Relaxed surfaces of Y6N5F (C2/m)

Miller indices refer to the conventional cell with roughly a = 6.0 Å, b = 10.5 Å, c = 6.0 Å, beta = 109.7°. A slab's termination, or an adsorbate's site, needn't be the most stable one. Unless it was free, the lattice is the bulk crystal's, which may come from another functional.

A (131) slab with N added as an adsorbate (3 F, 16 N and 18 Y atoms), relaxed in RPBE with the first 23 atoms held:
37
Lattice="7.8269 0 0 3.1305 9.4166 0 0 0 20.4947" pbc="T T F"
Y 5.555 0.819 6.359
F 4.707 6.275 6.426
N 7.79 0.011 6.562
N 3.203 1.554 6.61
Y 8.586 2.354 6.638
N 6.258 3.118 6.579
Y 3.875 3.767 6.641
N 9.38 4.727 6.585
Y 7.194 5.411 6.594
Y 10.046 7.144 6.624
N 7.853 7.887 6.578
Y 5.586 8.801 6.596
Y 1.601 4.719 8.946
F 5.485 0.787 8.997
Y 3.033 1.62 9.042
N 8.606 2.346 9.045
Y 6.32 3.252 8.995
N 3.93 3.903 9.002
N 7.05 5.495 8.997
N 10.17 7.087 8.992
Y 7.781 7.738 9
N 5.495 8.644 8.95
Y 3.241 9.37 8.953
Y 4.671 6.253 9.277
F 2.999 5.436 10.606
N 3.224 1.552 11.39
N 6.163 3.049 11.36
N 7.926 7.964 11.352
N 10.895 9.408 11.392
Y 8.544 2.366 11.495
Y 10.109 7.243 11.535
Y 5.539 8.645 11.477
Y 5.496 0.792 11.57
Y 3.921 3.736 11.552
Y 7.078 5.451 11.569
N 5.027 6.498 11.554
N 9.041 4.454 11.931

A (131) slab (3 F, 15 N and 18 Y atoms), relaxed in RPBE with the first 23 atoms held:
36
Lattice="7.8269 0 0 3.1305 9.4166 0 0 0 20.4947" pbc="T T F"
Y 5.555 0.819 6.359
F 4.707 6.275 6.426
N 7.79 0.011 6.562
N 3.203 1.554 6.61
Y 8.586 2.354 6.638
N 6.258 3.118 6.579
Y 3.875 3.767 6.641
N 9.38 4.727 6.585
Y 7.194 5.411 6.594
Y 10.046 7.144 6.624
N 7.853 7.887 6.578
Y 5.586 8.801 6.596
Y 1.601 4.719 8.946
F 5.485 0.787 8.997
Y 3.033 1.62 9.042
N 8.606 2.346 9.045
Y 6.32 3.252 8.995
N 3.93 3.903 9.002
N 7.05 5.495 8.997
N 10.17 7.087 8.992
Y 7.781 7.738 9
N 5.495 8.644 8.95
Y 3.241 9.37 8.953
Y 4.677 6.274 9.045
N 7.769 0.022 11.394
N 3.188 1.565 11.44
Y 8.519 2.192 11.398
N 6.251 3.1 11.418
Y 4.057 3.848 11.372
Y 6.912 5.581 11.404
N 4.73 6.267 11.411
Y 2.402 7.225 11.356
N 7.848 7.877 11.415
Y 5.522 8.641 11.359
Y 5.424 0.762 11.649
F 1.595 4.74 11.581
